Relaxed structures: P63/mmc Re(0001) on P4/nmm NdSF(001)

12 cells of Re(0001) on 5 of NdSF(001), with [11-20] along [110]; the film is strained by +1.1% and −2.8% in the plane and +0.5% along its normal. The learned potential PET-MAD placed the film on the substrate, for up to three pairs of terminations. DFT then relaxed up to 6 Å on each side of the interface, with the rest of the substrate held and the rest of the film rigid, and the same atoms of each slab alone.

The interface (F30Nd30Re72S30), relaxed in r2SCAN+rVV10:
162
Lattice="3.932 3.932 0 -11.7961 7.8641 0 0 0 46.08" pbc="T T F"
S -5.893 3.931 6.864
S -1.961 3.931 6.864
S 1.971 3.931 6.864
S -9.825 7.863 6.864
S -5.893 7.863 6.864
Nd 0.006 1.96 7.818
Nd -7.859 5.892 7.818
Nd -3.926 5.892 7.818
Nd 0.005 5.892 7.818
Nd -7.859 9.824 7.818
F -1.963 1.962 9.475
F -3.925 3.928 9.477
F 0.007 3.928 9.477
F -5.895 5.894 9.475
F -1.963 5.894 9.475
F -11.789 7.86 9.477
F -7.857 7.86 9.477
F -3.925 7.86 9.477
F -9.827 9.826 9.475
F -5.895 9.826 9.475
Nd -1.966 3.93 11.116
Nd 1.966 3.93 11.116
Nd -9.83 7.862 11.116
Nd -5.898 7.862 11.116
Nd -1.966 7.862 11.116
S 0 1.966 12.014
S -7.864 5.898 12.014
S -3.932 5.898 12.014
S 0 5.898 12.014
S -7.864 9.83 12.014
S -5.898 3.932 14.066
S -1.966 3.932 14.066
S 1.966 3.932 14.066
S -9.83 7.864 14.066
S -5.898 7.864 14.066
Nd 0 1.966 14.917
Nd -7.864 5.898 14.917
Nd -3.932 5.898 14.917
Nd 0 5.898 14.917
Nd -7.864 9.83 14.917
F 0 0 16.489
F -1.966 1.966 16.489
F 1.966 1.966 16.489
F -3.932 3.932 16.489
F 0 3.932 16.489
F -5.898 5.898 16.489
F -1.966 5.898 16.489
F -7.864 7.864 16.489
F -3.932 7.864 16.489
F -5.898 9.83 16.489
Nd -5.898 3.932 18.061
Nd -1.966 3.932 18.061
Nd 1.966 3.932 18.061
Nd -9.83 7.864 18.061
Nd -5.898 7.864 18.061
S 0 1.966 18.912
S -7.864 5.898 18.912
S -3.932 5.898 18.912
S 0 5.898 18.912
S -7.864 9.83 18.912
S -5.898 3.932 20.965
S -1.966 3.932 20.965
S 1.966 3.932 20.965
S -9.83 7.864 20.965
S -5.898 7.864 20.965
Nd 0.005 1.961 21.771
Nd -7.867 5.901 21.842
Nd -3.942 5.909 21.778
Nd -0.01 5.908 21.77
Nd -7.863 9.83 21.799
F -1.956 1.962 23.367
F 0.004 3.923 23.367
F -3.942 3.967 23.372
F -5.833 5.912 23.429
F -2.001 5.908 23.371
F -3.945 7.8 23.429
F -7.872 7.943 23.43
F -5.976 9.839 23.429
F -0.009 0.018 23.453
F 1.949 1.976 23.454
Nd -5.902 3.937 24.927
Nd -1.959 3.924 24.858
Nd 1.915 3.984 24.915
Nd -9.826 7.862 24.966
Nd -5.899 7.865 25.085
S -7.874 5.908 25.58
S -0.024 5.92 25.703
S -0.107 2.075 25.928
S -7.953 9.924 26.043
S -3.789 5.757 26.053
Re 0.738 1.237 28.036
Re -1.886 1.922 28.016
Re 2.693 3.212 28.026
Re 0.046 3.857 28.014
Re -2.572 4.544 28.024
Re -5.194 5.198 28.043
Re -7.813 5.853 27.993
Re -0.578 6.483 28.001
Re -3.229 7.162 28.041
Re -8.444 8.471 28.037
Re -6.5 10.414 28.039
Re -5.831 7.802 28.174
Re -0.389 2.362 30.118
Re -3.014 3.014 30.128
Re 1.576 4.328 30.145
Re -1.041 4.989 30.129
Re -3.664 5.637 30.137
Re -9.56 9.571 30.141
Re -7.596 11.534 30.139
Re -6.299 6.274 30.193
Re -8.904 6.946 30.182
Re -1.698 7.603 30.162
Re -4.299 8.274 30.192
Re -6.943 8.918 30.188
Re 0.702 1.258 32.468
Re -1.914 1.915 32.468
Re 2.667 3.227 32.475
Re 0.045 3.872 32.469
Re -2.57 4.53 32.464
Re -5.186 5.183 32.476
Re -7.814 5.842 32.495
Re -0.602 6.495 32.478
Re -3.224 7.144 32.477
Re -5.847 7.807 32.473
Re -8.475 8.464 32.48
Re -6.505 10.433 32.48
Re -0.411 2.371 34.651
Re -3.033 3.026 34.651
Re 1.555 4.337 34.651
Re -1.067 4.992 34.651
Re -3.688 5.647 34.651
Re -6.309 6.303 34.651
Re -8.931 6.958 34.651
Re -1.722 7.613 34.651
Re -4.343 8.269 34.651
Re -6.965 8.924 34.651
Re -9.586 9.579 34.651
Re -7.62 11.545 34.651
Re 0.693 1.267 36.917
Re -1.928 1.923 36.917
Re 2.659 3.233 36.917
Re 0.038 3.889 36.917
Re -2.584 4.544 36.917
Re -5.205 5.199 36.917
Re -7.827 5.855 36.917
Re -0.618 6.51 36.917
Re -3.239 7.165 36.917
Re -5.86 7.821 36.917
Re -8.482 8.476 36.917
Re -6.516 10.442 36.917
Re -0.413 2.375 39.059
Re -3.034 3.03 39.059
Re 1.553 4.341 39.059
Re -1.068 4.996 39.059
Re -3.69 5.652 39.059
Re -6.311 6.307 39.059
Re -8.932 6.962 39.059
Re -1.724 7.618 39.059
Re -4.345 8.273 39.059
Re -6.966 8.928 39.059
Re -9.588 9.584 39.059
Re -7.622 11.55 39.059

The strained slab of P63/mmc Re(0001) alone (Re72), relaxed in r2SCAN+rVV10:
72
Lattice="3.932 3.932 0 -11.7961 7.8641 0 0 0 25.6" pbc="T T F"
Re 0.677 1.304 7.31
Re -1.944 1.959 7.31
Re 2.643 3.27 7.31
Re 0.022 3.925 7.31
Re -2.599 4.58 7.31
Re -5.221 5.235 7.31
Re -7.842 5.891 7.31
Re -0.634 6.546 7.31
Re -3.255 7.202 7.31
Re -5.876 7.857 7.31
Re -8.498 8.512 7.31
Re -6.531 10.478 7.31
Re -0.423 2.407 9.418
Re -3.045 3.063 9.417
Re 1.543 4.373 9.417
Re -1.079 5.029 9.417
Re -3.7 5.684 9.417
Re -6.321 6.339 9.417
Re -8.942 6.995 9.417
Re -1.734 7.65 9.417
Re -4.355 8.305 9.418
Re -6.977 8.961 9.417
Re -9.598 9.616 9.417
Re -7.632 11.582 9.417
Re 0.672 1.298 11.727
Re -1.949 1.953 11.728
Re 2.638 3.264 11.727
Re 0.017 3.919 11.727
Re -2.604 4.574 11.727
Re -5.226 5.23 11.727
Re -7.847 5.885 11.727
Re -0.638 6.541 11.727
Re -3.26 7.196 11.728
Re -5.881 7.851 11.727
Re -8.502 8.507 11.727
Re -6.536 10.473 11.727
Re -0.446 2.416 13.914
Re -3.067 3.071 13.914
Re 1.52 4.382 13.914
Re -1.101 5.037 13.914
Re -3.722 5.692 13.914
Re -6.344 6.348 13.914
Re -8.965 7.003 13.914
Re -1.756 7.658 13.914
Re -4.378 8.314 13.914
Re -6.999 8.969 13.914
Re -9.62 9.624 13.914
Re -7.654 11.59 13.914
Re 0.658 1.312 16.18
Re -1.963 1.968 16.18
Re 2.624 3.278 16.18
Re 0.003 3.934 16.18
Re -2.618 4.589 16.18
Re -5.24 5.244 16.18
Re -7.861 5.9 16.18
Re -0.652 6.555 16.18
Re -3.274 7.21 16.18
Re -5.895 7.866 16.18
Re -8.516 8.521 16.18
Re -6.55 10.487 16.18
Re -0.448 2.42 18.322
Re -3.069 3.075 18.322
Re 1.518 4.386 18.322
Re -1.103 5.041 18.322
Re -3.724 5.696 18.322
Re -6.346 6.352 18.322
Re -8.967 7.007 18.322
Re -1.758 7.662 18.322
Re -4.38 8.318 18.322
Re -7.001 8.973 18.322
Re -9.622 9.629 18.322
Re -7.656 11.595 18.322
